Relaxed structures: Cmcm TiSi2(010) on C2/m As2Te3(201)

8 cells of TiSi2(010) on 2 of As2Te3(201), with [102] along [010]; the film is strained by +2.8% and +0.4% in the plane and −0.6% along its normal. The learned potential PET-MAD placed the film on the substrate, for up to three pairs of terminations. DFT then relaxed up to 6 Å on each side of the interface, with the rest of the substrate held and the rest of the film rigid, and the same atoms of each slab alone.

The strained slab of Cmcm TiSi2(010) alone (64 Si and 32 Ti atoms), relaxed in r2SCAN+rVV10:
96
Lattice="-8.0433 0 0 -2.0108 -12.8839 0 0 0 25.6" pbc="T T F"
Ti -5.29 -12.688 7.16
Ti -2.022 -11.078 7.16
Ti -6.798 -9.467 7.16
Ti -3.53 -7.857 7.16
Ti -8.306 -6.246 7.16
Ti -5.039 -4.636 7.16
Ti -1.771 -3.025 7.16
Ti -6.547 -1.415 7.16
Si -7.678 -11.883 7.324
Si -4.41 -10.272 7.324
Si -9.186 -8.662 7.324
Si -5.918 -7.051 7.324
Si -2.651 -5.441 7.324
Si -7.426 -3.83 7.324
Si -4.159 -2.22 7.324
Si -0.891 -0.609 7.324
Si -9.312 -12.688 9.053
Si -6.044 -11.077 9.053
Si -2.776 -9.467 9.053
Si -7.552 -7.856 9.053
Si -4.285 -6.246 9.053
Si -1.017 -4.636 9.053
Si -5.793 -3.025 9.053
Si -2.525 -1.415 9.053
Ti -3.656 -11.883 9.728
Ti -8.432 -10.272 9.728
Ti -5.164 -8.662 9.728
Ti -1.897 -7.051 9.728
Ti -6.672 -5.441 9.728
Ti -3.405 -3.83 9.728
Ti -8.18 -2.22 9.728
Ti -4.913 -0.609 9.728
Si -5.29 -12.688 11.68
Si -7.678 -11.883 11.707
Si -2.023 -11.077 11.68
Si -4.41 -10.272 11.707
Si -6.798 -9.467 11.68
Si -9.186 -8.662 11.707
Si -3.531 -7.856 11.68
Si -5.919 -7.051 11.707
Si -8.306 -6.246 11.68
Si -2.651 -5.441 11.707
Si -5.039 -4.635 11.68
Si -7.427 -3.83 11.707
Si -1.771 -3.025 11.68
Si -4.159 -2.22 11.707
Si -6.547 -1.414 11.68
Si -0.891 -0.609 11.707
Ti -9.312 -12.687 13.669
Ti -6.045 -11.077 13.669
Ti -2.777 -9.466 13.669
Ti -7.553 -7.856 13.669
Ti -4.285 -6.245 13.669
Ti -1.018 -4.635 13.669
Ti -5.793 -3.024 13.669
Ti -2.526 -1.414 13.669
Si -3.657 -11.882 14.274
Si -8.433 -10.272 14.274
Si -5.165 -8.661 14.274
Si -1.898 -7.051 14.274
Si -6.673 -5.44 14.274
Si -3.406 -3.83 14.274
Si -8.181 -2.219 14.274
Si -4.914 -0.609 14.274
Si -5.292 -12.69 15.871
Si -2.025 -11.079 15.871
Si -6.8 -9.469 15.871
Si -3.533 -7.858 15.871
Si -8.308 -6.248 15.871
Si -5.041 -4.638 15.871
Si -1.773 -3.027 15.871
Si -6.549 -1.417 15.871
Ti -7.679 -11.886 16.358
Ti -4.412 -10.276 16.358
Ti -9.187 -8.665 16.358
Ti -5.92 -7.055 16.358
Ti -2.652 -5.444 16.358
Ti -7.428 -3.834 16.358
Ti -4.16 -2.223 16.358
Ti -0.893 -0.613 16.358
Si -9.315 -12.692 18.355
Si -3.663 -11.883 18.377
Si -6.048 -11.082 18.355
Si -8.438 -10.272 18.377
Si -2.78 -9.471 18.355
Si -5.171 -8.662 18.377
Si -7.556 -7.861 18.355
Si -1.903 -7.051 18.377
Si -4.288 -6.25 18.355
Si -6.679 -5.441 18.377
Si -1.02 -4.639 18.355
Si -3.411 -3.83 18.377
Si -5.796 -3.029 18.355
Si -8.187 -2.22 18.377
Si -2.529 -1.419 18.355
Si -4.92 -0.609 18.377

The interface (32 As, 64 Si, 48 Te and 32 Ti atoms), relaxed in r2SCAN+rVV10:
176
Lattice="-8.0433 0 0 -2.0108 -12.8839 0 0 0 50.4" pbc="T T F"
Te -6.025 -12.171 7.637
Te -2.004 -12.171 7.637
Te -8.037 -8.785 8.195
Te -4.016 -8.785 8.195
Te -6.038 -5.152 8.895
Te -2.016 -5.152 8.895
As -8.032 -1.547 8.94
As -4.01 -1.547 8.94
As -8.045 -11.185 9.48
As -4.023 -11.185 9.48
As -6.035 -8.048 10.076
As -2.014 -8.048 10.076
As -8.04 -4.759 10.677
As -4.018 -4.759 10.677
Te -6.021 -1.137 10.683
Te -2 -1.137 10.683
Te -6.026 -10.426 11.371
Te -2.005 -10.426 11.371
Te -8.038 -7.056 11.964
Te -4.016 -7.056 11.964
Te -6.033 -3.829 13.284
Te -2.011 -3.829 13.284
Te -8.043 -0.462 13.927
Te -4.022 -0.462 13.927
As -6.032 -6.161 14.523
As -2.011 -6.161 14.523
Te -8.043 -9.829 14.668
Te -4.022 -9.829 14.668
As -8.043 -2.903 15.205
As -4.022 -2.903 15.205
As -8.043 -12.614 15.777
As -4.022 -12.614 15.777
Te -8.043 -5.688 16.314
Te -4.022 -5.688 16.314
As -6.033 -9.356 16.459
As -2.011 -9.356 16.459
Te -6.033 -2.171 17.054
Te -2.011 -2.171 17.054
Te -6.032 -11.688 17.697
Te -2.011 -11.688 17.697
Te -8.043 -8.456 18.965
Te -4.022 -8.456 18.965
Te -6.032 -5.089 19.608
Te -2.011 -5.089 19.608
As -8.043 -10.788 20.203
As -4.022 -10.788 20.203
Te -8.043 -1.572 20.349
Te -4.022 -1.572 20.349
As -6.032 -7.53 20.886
As -2.011 -7.53 20.886
As -8.043 -4.357 21.457
As -4.022 -4.357 21.457
Te -6.032 -10.315 21.994
Te -2.011 -10.315 21.994
As -6.032 -1.099 22.14
As -2.011 -1.099 22.14
Te -8.043 -6.798 22.735
Te -4.022 -6.798 22.735
Te -6.032 -3.431 23.378
Te -2.011 -3.431 23.378
Te -8.022 -9.572 24.839
Te -4.175 -0.535 25.132
Te -8.009 -0.09 25.134
Te -3.832 -9.633 25.242
Te -5.827 -6.198 25.652
As -8.028 -11.752 26.352
As -6.046 -8.608 26.395
As -3.834 -11.855 26.664
As -7.013 -2.829 26.879
Te -1.235 -5.248 27.039
As -4.581 -2.4 26.996
As -1.761 -8.491 27.49
As -6.997 -4.737 28.438
Te -1.939 -10.902 28.603
As -3.329 -5.136 28.631
Te -6.258 -1.068 28.71
Te -3.861 -7.716 28.898
Te -5.939 -11.067 29.332
Te -2.244 -1.581 29.276
Te -7.676 -7.771 29.352
Si -7.329 -3.918 30.718
Si -2.567 -5.425 30.88
Si -0.691 -0.657 31.122
Si -7.589 -11.937 31.208
Si -4.312 -10.265 31.2
Si -3.996 -2.303 31.172
Si -9.181 -8.676 31.288
Si -5.849 -7.026 31.352
Ti -5.149 -12.749 31.599
Ti -1.937 -11.094 31.622
Ti -6.754 -9.461 31.629
Ti -6.381 -1.51 31.559
Ti -3.482 -7.842 31.698
Ti -8.264 -6.235 31.7
Ti -4.934 -4.658 31.71
Ti -1.613 -3.09 31.699
Si -9.191 -12.724 33.589
Si -3.554 -11.919 33.592
Si -5.941 -11.098 33.586
Si -8.339 -10.29 33.604
Si -2.694 -9.5 33.636
Si -5.091 -8.676 33.62
Si -7.478 -7.845 33.644
Si -1.815 -7.059 33.632
Si -6.578 -5.45 33.618
Si -3.286 -3.868 33.615
Si -5.675 -3.058 33.613
Si -8.052 -2.268 33.583
Si -2.396 -1.476 33.603
Si -4.783 -0.644 33.578
Si -4.191 -6.248 33.66
Si -0.908 -4.659 33.659
Ti -7.571 -11.912 35.59
Ti -4.314 -10.304 35.606
Ti -9.09 -8.692 35.619
Ti -5.818 -7.073 35.631
Ti -7.318 -3.844 35.639
Ti -4.052 -2.239 35.609
Ti -0.778 -0.63 35.598
Ti -2.544 -5.466 35.652
Si -5.186 -12.712 36.192
Si -1.918 -11.101 36.192
Si -6.694 -9.491 36.192
Si -3.426 -7.88 36.192
Si -8.202 -6.27 36.192
Si -4.934 -4.659 36.192
Si -1.667 -3.049 36.192
Si -6.442 -1.438 36.192
Si -3.551 -11.909 37.745
Si -8.326 -10.299 37.745
Si -5.059 -8.688 37.745
Si -1.791 -7.078 37.745
Si -6.567 -5.467 37.745
Si -3.299 -3.857 37.745
Si -8.075 -2.246 37.745
Si -4.808 -0.636 37.745
Ti -9.205 -12.716 38.313
Ti -5.938 -11.106 38.313
Ti -2.67 -9.495 38.313
Ti -7.446 -7.885 38.313
Ti -4.178 -6.274 38.313
Ti -0.91 -4.664 38.313
Ti -5.686 -3.053 38.313
Ti -2.419 -1.443 38.313
Si -5.183 -12.712 40.332
Si -7.571 -11.904 40.302
Si -1.915 -11.102 40.332
Si -4.303 -10.294 40.302
Si -6.691 -9.491 40.332
Si -9.079 -8.683 40.302
Si -3.423 -7.881 40.332
Si -5.811 -7.073 40.302
Si -8.199 -6.27 40.332
Si -2.544 -5.462 40.302
Si -4.931 -4.66 40.332
Si -7.319 -3.852 40.302
Si -1.664 -3.049 40.332
Si -4.052 -2.241 40.302
Si -6.439 -1.439 40.332
Si -0.784 -0.631 40.302
Ti -3.553 -11.91 42.279
Ti -8.329 -10.299 42.279
Ti -5.061 -8.689 42.279
Ti -1.794 -7.078 42.279
Ti -6.569 -5.468 42.279
Ti -3.302 -3.857 42.279
Ti -8.077 -2.247 42.279
Ti -4.81 -0.636 42.279
Si -9.209 -12.718 42.823
Si -5.941 -11.107 42.823
Si -2.674 -9.497 42.823
Si -7.449 -7.886 42.823
Si -4.182 -6.276 42.823
Si -0.914 -4.665 42.823
Si -5.69 -3.055 42.823
Si -2.422 -1.444 42.823

The strained slab of Cmcm TiSi2(010) alone (64 Si and 32 Ti atoms), relaxed in r2SCAN+rVV10:
96
Lattice="-8.0433 0 0 -2.0108 -12.8839 0 0 0 25.6" pbc="T T F"
Si -7.548 -11.914 7.047
Si -4.28 -10.303 7.047
Si -9.056 -8.693 7.047
Si -5.788 -7.082 7.047
Si -2.521 -5.472 7.047
Si -7.296 -3.861 7.047
Si -4.029 -2.251 7.047
Si -0.761 -0.64 7.047
Ti -5.16 -12.719 7.492
Ti -1.892 -11.108 7.492
Ti -6.668 -9.498 7.492
Ti -3.4 -7.887 7.492
Ti -8.176 -6.277 7.492
Ti -4.908 -4.667 7.492
Ti -1.641 -3.056 7.492
Ti -6.417 -1.446 7.492
Si -3.526 -11.913 9.438
Si -8.302 -10.303 9.438
Si -5.034 -8.692 9.438
Si -1.767 -7.082 9.438
Si -6.542 -5.471 9.438
Si -3.275 -3.861 9.438
Si -8.05 -2.25 9.438
Si -4.783 -0.64 9.438
Si -9.182 -12.719 9.46
Si -5.914 -11.108 9.46
Si -2.646 -9.498 9.46
Si -7.422 -7.887 9.46
Si -4.155 -6.277 9.46
Si -0.887 -4.666 9.46
Si -5.663 -3.056 9.46
Si -2.395 -1.445 9.46
Ti -7.548 -11.913 11.442
Ti -4.28 -10.303 11.442
Ti -9.056 -8.692 11.442
Ti -5.788 -7.082 11.442
Ti -2.521 -5.471 11.442
Ti -7.296 -3.861 11.442
Ti -4.029 -2.25 11.442
Ti -0.761 -0.64 11.442
Si -5.16 -12.718 12.028
Si -1.892 -11.107 12.028
Si -6.668 -9.497 12.028
Si -3.401 -7.886 12.028
Si -8.176 -6.276 12.028
Si -4.909 -4.665 12.028
Si -1.641 -3.055 12.028
Si -6.417 -1.444 12.028
Si -3.525 -11.916 13.581
Si -8.301 -10.305 13.581
Si -5.034 -8.695 13.581
Si -1.766 -7.084 13.581
Si -6.542 -5.474 13.581
Si -3.274 -3.863 13.581
Si -8.05 -2.253 13.581
Si -4.782 -0.642 13.581
Ti -9.18 -12.723 14.149
Ti -5.912 -11.112 14.149
Ti -2.645 -9.502 14.149
Ti -7.42 -7.891 14.149
Ti -4.153 -6.281 14.149
Ti -0.885 -4.67 14.149
Ti -5.661 -3.06 14.149
Ti -2.393 -1.449 14.149
Si -7.545 -11.91 16.137
Si -4.278 -10.3 16.137
Si -9.053 -8.689 16.137
Si -5.786 -7.079 16.137
Si -2.518 -5.468 16.137
Si -7.294 -3.858 16.137
Si -4.026 -2.247 16.137
Si -0.759 -0.637 16.137
Si -5.157 -12.719 16.168
Si -1.89 -11.108 16.168
Si -6.665 -9.498 16.168
Si -3.398 -7.887 16.168
Si -8.173 -6.277 16.168
Si -4.906 -4.666 16.168
Si -1.638 -3.056 16.168
Si -6.414 -1.445 16.168
Ti -3.528 -11.916 18.115
Ti -8.303 -10.306 18.115
Ti -5.036 -8.695 18.115
Ti -1.768 -7.085 18.115
Ti -6.544 -5.474 18.115
Ti -3.276 -3.864 18.115
Ti -8.052 -2.253 18.115
Ti -4.784 -0.643 18.115
Si -9.183 -12.724 18.659
Si -5.916 -11.114 18.659
Si -2.648 -9.503 18.659
Si -7.424 -7.893 18.659
Si -4.156 -6.282 18.659
Si -0.889 -4.671 18.659
Si -5.664 -3.061 18.659
Si -2.397 -1.451 18.659

The interface (32 As, 64 Si, 48 Te and 32 Ti atoms), relaxed in r2SCAN+rVV10:
176
Lattice="-8.0433 0 0 -2.0108 -12.8839 0 0 0 48" pbc="T T F"
Te -6.025 -12.171 6.685
Te -2.004 -12.171 6.685
Te -8.037 -8.785 7.243
Te -4.016 -8.785 7.243
Te -6.038 -5.152 7.943
Te -2.016 -5.152 7.943
As -8.032 -1.547 7.988
As -4.01 -1.547 7.988
As -8.045 -11.185 8.528
As -4.023 -11.185 8.528
As -6.035 -8.048 9.124
As -2.014 -8.048 9.124
As -8.04 -4.759 9.725
As -4.018 -4.759 9.725
Te -6.021 -1.137 9.731
Te -2 -1.137 9.731
Te -6.026 -10.426 10.419
Te -2.005 -10.426 10.419
Te -8.038 -7.056 11.012
Te -4.016 -7.056 11.012
Te -6.033 -3.829 12.332
Te -2.011 -3.829 12.332
Te -8.043 -0.462 12.975
Te -4.022 -0.462 12.975
As -6.032 -6.161 13.57
As -2.011 -6.161 13.57
Te -8.043 -9.829 13.716
Te -4.022 -9.829 13.716
As -8.043 -2.903 14.253
As -4.022 -2.903 14.253
As -8.043 -12.614 14.824
As -4.022 -12.614 14.824
Te -8.043 -5.688 15.361
Te -4.022 -5.688 15.361
As -6.033 -9.356 15.507
As -2.011 -9.356 15.507
Te -6.033 -2.171 16.102
Te -2.011 -2.171 16.102
Te -6.032 -11.688 16.745
Te -2.011 -11.688 16.745
Te -8.043 -8.456 18.013
Te -4.022 -8.456 18.013
Te -6.032 -5.089 18.656
Te -2.011 -5.089 18.656
As -8.043 -10.788 19.251
As -4.022 -10.788 19.251
Te -8.043 -1.572 19.397
Te -4.022 -1.572 19.397
As -6.032 -7.53 19.934
As -2.011 -7.53 19.934
As -8.043 -4.357 20.505
As -4.022 -4.357 20.505
Te -6.032 -10.315 21.042
Te -2.011 -10.315 21.042
As -6.032 -1.099 21.188
As -2.011 -1.099 21.188
Te -8.043 -6.798 21.783
Te -4.022 -6.798 21.783
Te -6.032 -3.431 22.426
Te -2.011 -3.431 22.426
Te -4.085 -0.208 23.683
Te -8.048 -0.103 23.687
Te -4.152 -9.567 24.132
Te -8.071 -9.784 24.305
Te -2.129 -6.14 24.818
As -4.051 -2.614 24.804
As -8.048 -2.852 24.927
Te -5.988 -6.143 25.053
As -4.008 -12.367 25.334
As -2.12 -8.7 25.669
As -8.137 -12.354 25.96
As -6.171 -8.689 25.952
As -8.149 -5.216 26.212
Te -2.007 -1.974 26.554
Te -6.034 -2.21 26.714
Te -2.064 -11.463 27.624
Te -6.146 -11.609 27.676
Te -8.197 -7.783 28.008
Te -4.031 -7.71 28.017
As -2.842 -4.386 28.715
Si -6.807 -4.232 30.039
Si -5.955 -1.869 30.042
Si -6.974 -12.434 30.114
Si -9.346 -11.524 30.122
Si -3.846 -10.829 30.222
Si -8.416 -9.232 30.189
Si -2.804 -8.184 30.233
Si -7.516 -6.576 30.212
Si -0.299 -1.129 30.21
Si -2.547 -0.317 30.201
Si -6.088 -9.966 30.299
Si -5.24 -7.458 30.291
Si -1.083 -3.426 30.303
Si -3.562 -2.545 30.335
Si -1.989 -5.941 30.434
Si -4.513 -5.088 30.38
Ti -2.198 -9.935 32.092
Ti -5.465 -11.58 32.238
Ti -6.922 -8.301 32.21
Ti -8.438 -5.087 32.235
Ti -5.203 -3.444 32.222
Ti -6.718 -0.255 32.182
Ti -3.695 -6.728 32.28
Ti -1.924 -1.882 32.305
Si -7.588 -2.661 32.744
Si -3.066 -12.343 32.757
Si -7.84 -10.721 32.766
Si -4.571 -9.167 32.788
Si -1.296 -7.512 32.819
Si -6.066 -5.887 32.812
Si -2.813 -4.296 32.766
Si -4.328 -1.062 32.775
Si -9.477 -11.537 34.35
Si -6.21 -9.931 34.373
Si -2.938 -8.331 34.383
Si -7.705 -6.706 34.385
Si -4.435 -5.083 34.385
Si -1.175 -3.479 34.364
Si -5.957 -1.866 34.352
Si -2.689 -0.259 34.359
Ti -7.083 -12.342 34.924
Ti -3.816 -10.732 34.924
Ti -8.592 -9.121 34.924
Ti -5.324 -7.511 34.924
Ti -2.056 -5.9 34.924
Ti -6.832 -4.29 34.924
Ti -3.564 -2.679 34.924
Ti -0.297 -1.069 34.924
Si -3.065 -12.342 36.911
Si -5.451 -11.535 36.895
Si -7.841 -10.732 36.911
Si -2.184 -9.925 36.895
Si -4.573 -9.121 36.911
Si -6.959 -8.314 36.895
Si -1.306 -7.511 36.911
Si -3.692 -6.704 36.895
Si -6.081 -5.9 36.911
Si -8.468 -5.093 36.895
Si -2.814 -4.29 36.911
Si -5.2 -3.483 36.895
Si -7.589 -2.679 36.911
Si -1.932 -1.872 36.895
Si -4.322 -1.069 36.911
Si -6.708 -0.262 36.895
Ti -9.473 -11.537 38.859
Ti -6.205 -9.927 38.859
Ti -2.938 -8.316 38.859
Ti -7.713 -6.706 38.859
Ti -4.446 -5.096 38.859
Ti -1.178 -3.485 38.859
Ti -5.954 -1.874 38.859
Ti -2.687 -0.264 38.859
Si -7.084 -12.341 39.49
Si -3.817 -10.731 39.49
Si -8.592 -9.12 39.49
Si -5.325 -7.51 39.49
Si -2.057 -5.899 39.49
Si -6.833 -4.289 39.49
Si -3.565 -2.678 39.49
Si -0.298 -1.068 39.49
Si -5.449 -11.537 41.2
Si -2.182 -9.926 41.2
Si -6.957 -8.316 41.2
Si -3.69 -6.705 41.2
Si -8.465 -5.095 41.2
Si -5.198 -3.484 41.2
Si -1.93 -1.874 41.2
Si -6.706 -0.263 41.2
Ti -3.061 -12.342 41.382
Ti -7.837 -10.732 41.382
Ti -4.569 -9.121 41.382
Ti -1.302 -7.511 41.382
Ti -6.078 -5.9 41.382
Ti -2.81 -4.29 41.382
Ti -7.586 -2.679 41.382
Ti -4.318 -1.069 41.382

The strained slab of Cmcm TiSi2(010) alone (64 Si and 32 Ti atoms), relaxed in r2SCAN+rVV10:
96
Lattice="-8.0433 0 0 -2.0108 -12.8839 0 0 0 25.6" pbc="T T F"
Si -9.435 -11.445 7.144
Si -6.168 -9.835 7.145
Si -2.9 -8.223 7.144
Si -7.676 -6.614 7.144
Si -4.409 -5.003 7.144
Si -1.141 -3.392 7.144
Si -5.916 -1.782 7.144
Si -2.648 -0.171 7.144
Si -7.047 -12.25 7.191
Si -3.78 -10.639 7.191
Si -8.555 -9.029 7.191
Si -5.287 -7.42 7.191
Si -2.021 -5.808 7.19
Si -6.796 -4.197 7.191
Si -3.528 -2.587 7.19
Si -0.26 -0.977 7.191
Ti -5.413 -11.444 9.238
Ti -2.146 -9.834 9.238
Ti -6.921 -8.223 9.238
Ti -3.654 -6.613 9.238
Ti -8.43 -5.003 9.238
Ti -5.162 -3.392 9.238
Ti -1.895 -1.782 9.238
Ti -6.67 -0.171 9.238
Si -3.026 -12.25 9.707
Si -7.801 -10.639 9.707
Si -4.534 -9.029 9.707
Si -1.266 -7.418 9.707
Si -6.042 -5.808 9.707
Si -2.774 -4.197 9.707
Si -7.55 -2.587 9.707
Si -4.282 -0.976 9.707
Si -9.435 -11.444 11.323
Si -6.167 -9.834 11.323
Si -2.9 -8.223 11.323
Si -7.676 -6.613 11.323
Si -4.408 -5.003 11.323
Si -1.14 -3.392 11.323
Si -5.916 -1.782 11.323
Si -2.648 -0.171 11.323
Ti -7.047 -12.25 11.924
Ti -3.779 -10.639 11.924
Ti -8.555 -9.029 11.924
Ti -5.287 -7.418 11.924
Ti -2.02 -5.808 11.924
Ti -6.796 -4.197 11.924
Ti -3.528 -2.587 11.924
Ti -0.26 -0.976 11.924
Si -3.029 -12.249 13.911
Si -5.415 -11.443 13.895
Si -7.804 -10.639 13.911
Si -2.147 -9.832 13.895
Si -4.537 -9.028 13.911
Si -6.923 -8.222 13.895
Si -1.269 -7.418 13.911
Si -3.655 -6.611 13.895
Si -6.045 -5.808 13.911
Si -8.431 -5.001 13.895
Si -2.777 -4.197 13.911
Si -5.163 -3.39 13.895
Si -7.553 -2.587 13.911
Si -1.896 -1.78 13.895
Si -4.285 -0.976 13.911
Si -6.672 -0.169 13.895
Ti -9.436 -11.445 15.859
Ti -6.169 -9.834 15.859
Ti -2.901 -8.224 15.859
Ti -7.677 -6.613 15.859
Ti -4.41 -5.003 15.859
Ti -1.142 -3.392 15.859
Ti -5.918 -1.782 15.859
Ti -2.65 -0.172 15.859
Si -7.048 -12.249 16.49
Si -3.78 -10.638 16.49
Si -8.556 -9.028 16.49
Si -5.288 -7.417 16.49
Si -2.021 -5.807 16.49
Si -6.796 -4.196 16.49
Si -3.529 -2.586 16.49
Si -0.261 -0.975 16.49
Si -5.413 -11.444 18.2
Si -2.145 -9.833 18.2
Si -6.921 -8.223 18.2
Si -3.653 -6.612 18.2
Si -8.429 -5.002 18.2
Si -5.161 -3.391 18.2
Si -1.894 -1.781 18.2
Si -6.669 -0.171 18.2
Ti -3.025 -12.25 18.382
Ti -7.801 -10.639 18.382
Ti -4.533 -9.029 18.382
Ti -1.265 -7.418 18.382
Ti -6.041 -5.808 18.382
Ti -2.774 -4.197 18.382
Ti -7.549 -2.587 18.382
Ti -4.282 -0.976 18.382
